Relaxed structures: P63/mmc WB2(0001) on Im-3m W(111)

7 cells of WB2(0001) on 3 of W(111), with [1-540] along [1-21]; the film is strained by −2.7% and −2.7% in the plane and +1.7% along its normal. The learned potential PET-MAD placed the film on the substrate, for up to three pairs of terminations. DFT then relaxed up to 6 Å on each side of the interface, with the rest of the substrate held and the rest of the film rigid, and the same atoms of each slab alone.

The interface (56 B and 67 W atoms), relaxed in r2SCAN+rVV10:
123
Lattice="0 7.7376 0 -6.7009 -3.8688 0 0 0 38.4" pbc="T T F"
W -4.463 -0.004 6.671
W -6.696 3.865 6.671
W -2.229 3.865 6.671
W -6.694 1.286 7.401
W -2.227 1.286 7.401
W -4.461 5.154 7.401
W -6.697 -1.295 8.188
W -4.463 2.573 8.188
W -2.229 6.442 8.188
W -4.463 -0.002 9.158
W -6.697 3.867 9.158
W -2.23 3.867 9.158
W -6.698 1.288 10.074
W -2.231 1.288 10.074
W -4.464 5.157 10.074
W -6.699 -1.29 10.984
W -4.465 2.579 10.984
W -2.232 6.447 10.984
W -4.467 0 11.907
W 0 0 11.907
W -2.234 3.869 11.907
W -4.468 -2.579 12.823
W -2.233 1.291 12.836
W 0 5.159 12.831
W -4.475 2.573 13.732
W -0.004 2.59 13.732
W -2.226 6.447 13.733
W -6.692 -3.858 14.596
W -4.463 -0.014 14.596
W -2.248 3.872 14.597
W -4.473 -2.575 15.572
W -2.235 1.292 15.585
W -0.001 5.161 15.6
W -2.159 -1.214 16.544
W -4.445 2.476 16.546
W -0.103 2.61 16.545
W -4.555 -0.18 17.162
W -6.503 3.884 17.16
W -2.351 4.038 17.159
W -0.007 5.163 19.038
W -5.743 -1.538 19.205
W -4.735 3.547 19.207
W -2.941 5.747 19.205
W -1.083 0.192 19.3
W -3.776 0.847 19.302
W -1.866 2.848 19.3
B -6.084 -3.145 20.798
B -4.166 -0.893 20.798
B -5.139 1.873 20.757
B -0.293 3.516 20.755
B -3.175 4.058 20.798
B -1.293 6.237 20.757
B -2.241 1.295 20.891
B -0.008 5.164 21.32
B -5.752 -1.465 21.411
B -0.956 0.159 21.448
B -3.868 0.75 21.45
B -1.9 2.978 21.449
B -4.794 3.505 21.412
B -2.877 5.718 21.411
W -6.066 -3.131 23.026
W -4.162 -0.916 23.026
W -2.241 1.296 23.048
W -5.129 1.853 23.017
W -0.315 3.518 23.017
W -3.197 4.064 23.027
W -1.28 6.253 23.018
B -4.476 -2.573 24.667
B -5.752 -1.468 24.668
B -2.561 -0.363 24.667
B -5.433 0.19 24.667
B -0.966 0.19 24.668
B -3.838 0.743 24.668
B -0.647 1.848 24.667
B -3.519 2.401 24.667
B -6.391 2.954 24.667
B -1.923 2.954 24.668
B -4.795 3.506 24.668
B -1.604 4.612 24.667
B -0.009 5.164 24.668
B -2.881 5.717 24.668
W -6.072 -3.126 26.314
W -4.157 -0.915 26.314
W -2.243 1.296 26.314
W -5.115 1.848 26.314
W -0.328 3.506 26.314
W -3.2 4.059 26.314
W -1.286 6.27 26.314
B -5.753 -1.471 27.88
B -0.967 0.188 27.88
B -3.839 0.74 27.88
B -1.924 2.951 27.88
B -4.796 3.504 27.88
B -0.01 5.162 27.88
B -2.881 5.714 27.88
B -6.072 -3.127 28.521
B -4.157 -0.916 28.521
B -2.242 1.295 28.521
B -5.114 1.847 28.521
B -0.328 3.506 28.521
B -3.2 4.058 28.521
B -1.285 6.269 28.521
W -5.75 -1.467 30.127
W -0.964 0.191 30.127
W -3.835 0.744 30.127
W -1.921 2.955 30.127
W -4.793 3.507 30.127
W -0.006 5.165 30.127
W -2.878 5.718 30.127
B -6.072 -3.128 31.748
B -4.476 -2.574 31.741
B -4.157 -0.917 31.748
B -2.561 -0.364 31.741
B -5.433 0.189 31.741
B -2.243 1.294 31.748
B -5.114 1.847 31.748
B -0.647 1.847 31.741
B -3.518 2.4 31.741
B -6.39 2.952 31.741
B -0.328 3.505 31.748
B -3.2 4.057 31.748
B -1.604 4.61 31.741
B -1.285 6.268 31.748

The strained slab of P63/mmc WB2(0001) alone (56 B and 28 W atoms), relaxed in r2SCAN+rVV10:
84
Lattice="0 7.7376 0 -6.7009 -3.8688 0 0 0 25.6" pbc="T T F"
W -5.757 -1.467 6.541
W -0.97 0.191 6.541
W -3.842 0.743 6.541
W -1.928 2.954 6.541
W -4.8 3.507 6.541
W -0.013 5.165 6.541
W -2.885 5.718 6.541
B -6.075 -3.126 8.056
B -4.161 -0.915 8.056
B -2.246 1.296 8.056
B -5.118 1.848 8.056
B -0.332 3.506 8.056
B -3.203 4.059 8.056
B -1.289 6.27 8.056
B -5.755 -1.467 8.673
B -0.969 0.191 8.673
B -3.841 0.743 8.673
B -1.926 2.954 8.673
B -4.798 3.507 8.673
B -0.012 5.165 8.673
B -2.884 5.717 8.673
W -6.076 -3.125 10.3
W -4.161 -0.914 10.3
W -2.247 1.296 10.3
W -5.118 1.849 10.3
W -0.332 3.507 10.3
W -3.204 4.06 10.3
W -1.289 6.27 10.3
B -4.482 -2.573 11.943
B -5.758 -1.468 11.943
B -2.567 -0.363 11.943
B -5.439 0.19 11.943
B -0.972 0.19 11.943
B -3.844 0.743 11.943
B -0.653 1.848 11.943
B -3.525 2.401 11.943
B -6.397 2.954 11.943
B -1.929 2.954 11.943
B -4.801 3.506 11.943
B -1.61 4.612 11.943
B -0.015 5.164 11.943
B -2.887 5.717 11.943
W -6.078 -3.126 13.589
W -4.164 -0.915 13.589
W -2.249 1.296 13.589
W -5.121 1.848 13.589
W -0.334 3.506 13.589
W -3.206 4.059 13.589
W -1.292 6.27 13.589
B -5.759 -1.471 15.155
B -0.973 0.188 15.155
B -3.845 0.74 15.155
B -1.93 2.951 15.155
B -4.802 3.504 15.155
B -0.016 5.162 15.155
B -2.888 5.714 15.155
B -6.078 -3.127 15.797
B -4.163 -0.916 15.797
B -2.249 1.295 15.797
B -5.12 1.847 15.797
B -0.334 3.506 15.797
B -3.206 4.058 15.797
B -1.291 6.269 15.797
W -5.756 -1.467 17.403
W -0.97 0.191 17.403
W -3.842 0.744 17.403
W -1.927 2.955 17.403
W -4.799 3.507 17.403
W -0.013 5.165 17.403
W -2.884 5.718 17.403
B -6.078 -3.128 19.024
B -4.482 -2.574 19.017
B -4.163 -0.917 19.024
B -2.567 -0.364 19.017
B -5.439 0.189 19.017
B -2.249 1.294 19.024
B -5.12 1.847 19.024
B -0.653 1.847 19.017
B -3.525 2.4 19.017
B -6.396 2.952 19.017
B -0.334 3.505 19.024
B -3.206 4.057 19.024
B -1.61 4.61 19.017
B -1.291 6.268 19.024

The interface (56 B and 67 W atoms), relaxed in r2SCAN+rVV10:
123
Lattice="0 7.7376 0 -6.7009 -3.8688 0 0 0 38.4" pbc="T T F"
W -4.463 -0.004 6.817
W -6.696 3.865 6.817
W -2.229 3.865 6.817
W -6.694 1.286 7.548
W -2.227 1.286 7.548
W -4.461 5.154 7.548
W -6.697 -1.295 8.335
W -4.463 2.573 8.335
W -2.229 6.442 8.335
W -4.463 -0.002 9.305
W -6.697 3.867 9.305
W -2.23 3.867 9.305
W -6.698 1.288 10.221
W -2.231 1.288 10.221
W -4.464 5.157 10.221
W -6.699 -1.29 11.131
W -4.465 2.579 11.131
W -2.232 6.447 11.131
W -4.467 0 12.054
W 0 0 12.054
W -2.234 3.869 12.054
W -4.477 -2.581 12.984
W -2.227 1.284 12.984
W 0 5.167 12.984
W -4.47 2.588 13.868
W -0.007 2.575 13.87
W -2.228 6.446 13.87
W -4.468 0.001 14.719
W -2.236 3.87 14.739
W -0.001 0.001 14.833
W -4.481 -2.579 15.693
W -6.7 1.301 15.694
W -2.23 1.283 15.692
W -6.686 -1.286 16.661
W -2.247 -1.274 16.661
W -4.477 2.565 16.662
W -4.472 0.003 17.258
W -2.236 3.871 17.304
W -0.006 0.003 17.602
B -3.215 -1.106 19.013
B -6.065 -0.531 19.009
B -4.142 1.648 19.011
B -6.355 -2.181 19.08
B -1.641 -0.532 19.079
B -1.287 1.157 19.117
B -5.426 2.726 19.079
B -5.07 4.405 19.12
B -0.365 6.057 19.119
B -2.558 2.255 19.163
B -0.68 4.407 19.165
B -3.483 4.957 19.16
B -4.475 0.003 19.347
B -2.241 3.873 19.394
W -4.783 -1.683 20.791
W -0.007 0.004 20.794
W -2.86 0.582 20.791
W -5.781 1.114 20.79
W -0.934 2.751 20.826
W -3.866 3.303 20.826
W -1.923 5.566 20.826
B -6.38 -2.218 22.395
B -1.598 -0.535 22.394
B -4.475 0.004 22.378
B -2.559 2.219 22.396
B -5.446 2.765 22.394
B -0.65 4.425 22.396
B -3.515 4.974 22.395
B -4.789 -1.655 22.995
B -0.007 0.004 23.006
B -2.879 0.561 22.996
B -5.753 1.107 22.995
B -0.959 2.766 23.005
B -3.839 3.317 23.005
B -1.922 5.536 23.005
W -6.389 -2.207 24.613
W -1.602 -0.549 24.613
W -4.474 0.004 24.613
W -2.56 2.215 24.613
W -5.431 2.767 24.613
W -0.645 4.426 24.613
W -3.517 4.978 24.613
B -4.793 -1.655 26.26
B -3.197 -1.102 26.259
B -6.069 -0.549 26.259
B -0.006 0.003 26.26
B -2.878 0.556 26.26
B -5.75 1.109 26.26
B -1.283 1.109 26.259
B -4.154 1.661 26.259
B -0.964 2.767 26.26
B -3.835 3.319 26.26
B -2.24 3.872 26.259
B -5.112 4.425 26.259
B -1.921 5.53 26.26
B -0.325 6.083 26.259
W -6.388 -2.208 27.892
W -1.601 -0.55 27.892
W -4.473 0.003 27.892
W -2.559 2.214 27.892
W -5.43 2.766 27.892
W -0.644 4.425 27.892
W -3.516 4.977 27.892
B -4.792 -1.655 29.477
B -0.005 0.003 29.477
B -2.877 0.556 29.477
B -5.749 1.109 29.477
B -0.963 2.767 29.477
B -3.834 3.319 29.477
B -1.92 5.53 29.477
B -6.387 -2.208 30.115
B -1.6 -0.55 30.115
B -4.472 0.003 30.115
B -2.558 2.213 30.115
B -5.429 2.766 30.115
B -0.643 4.424 30.115
B -3.515 4.977 30.115
W -4.791 -1.654 31.628
W -0.005 0.004 31.628
W -2.876 0.557 31.628
W -5.748 1.109 31.628
W -0.962 2.767 31.628
W -3.834 3.32 31.628
W -1.919 5.531 31.628

The strained slab of P63/mmc WB2(0001) alone (56 B and 28 W atoms), relaxed in r2SCAN+rVV10:
84
Lattice="0 7.7376 0 -6.7009 -3.8688 0 0 0 25.6" pbc="T T F"
B -6.396 -2.204 6.567
B -3.205 -1.099 6.552
B -6.077 -0.546 6.552
B -1.609 -0.546 6.567
B -4.481 0.007 6.567
B -1.29 1.112 6.552
B -4.162 1.665 6.552
B -2.567 2.218 6.567
B -5.438 2.77 6.567
B -2.248 3.876 6.552
B -5.119 4.428 6.552
B -0.652 4.428 6.567
B -3.524 4.981 6.567
B -0.333 6.086 6.552
W -4.8 -1.651 8.199
W -0.014 0.007 8.199
W -2.886 0.56 8.199
W -5.758 1.112 8.199
W -0.971 2.771 8.199
W -3.843 3.323 8.199
W -1.928 5.534 8.199
B -6.396 -2.204 9.801
B -1.61 -0.546 9.801
B -4.482 0.007 9.801
B -2.567 2.217 9.801
B -5.439 2.77 9.801
B -0.653 4.428 9.801
B -3.524 4.981 9.801
B -4.8 -1.651 10.398
B -0.014 0.007 10.398
B -2.885 0.56 10.398
B -5.757 1.112 10.398
B -0.971 2.77 10.398
B -3.843 3.323 10.398
B -1.928 5.534 10.398
W -6.395 -2.204 12.01
W -1.609 -0.546 12.01
W -4.48 0.007 12.01
W -2.566 2.217 12.01
W -5.438 2.77 12.01
W -0.651 4.428 12.01
W -3.523 4.981 12.01
B -4.799 -1.652 13.656
B -3.203 -1.099 13.656
B -6.075 -0.546 13.656
B -0.012 0.006 13.656
B -2.884 0.559 13.656
B -5.756 1.112 13.656
B -1.289 1.111 13.656
B -4.161 1.664 13.656
B -0.97 2.77 13.656
B -3.841 3.322 13.656
B -2.246 3.875 13.656
B -5.118 4.428 13.656
B -1.927 5.533 13.656
B -0.332 6.086 13.656
W -6.394 -2.205 15.289
W -1.607 -0.547 15.289
W -4.479 0.006 15.289
W -2.565 2.217 15.289
W -5.436 2.769 15.289
W -0.65 4.427 15.289
W -3.522 4.98 15.289
B -4.798 -1.652 16.874
B -0.011 0.006 16.874
B -2.883 0.559 16.874
B -5.755 1.111 16.874
B -0.969 2.769 16.874
B -3.84 3.322 16.874
B -1.926 5.533 16.874
B -6.393 -2.205 17.512
B -1.606 -0.547 17.512
B -4.478 0.005 17.512
B -2.564 2.216 17.512
B -5.436 2.769 17.512
B -0.649 4.427 17.512
B -3.521 4.98 17.512
W -4.797 -1.651 19.025
W -0.011 0.007 19.025
W -2.882 0.559 19.025
W -5.754 1.112 19.025
W -0.968 2.77 19.025
W -3.84 3.323 19.025
W -1.925 5.534 19.025
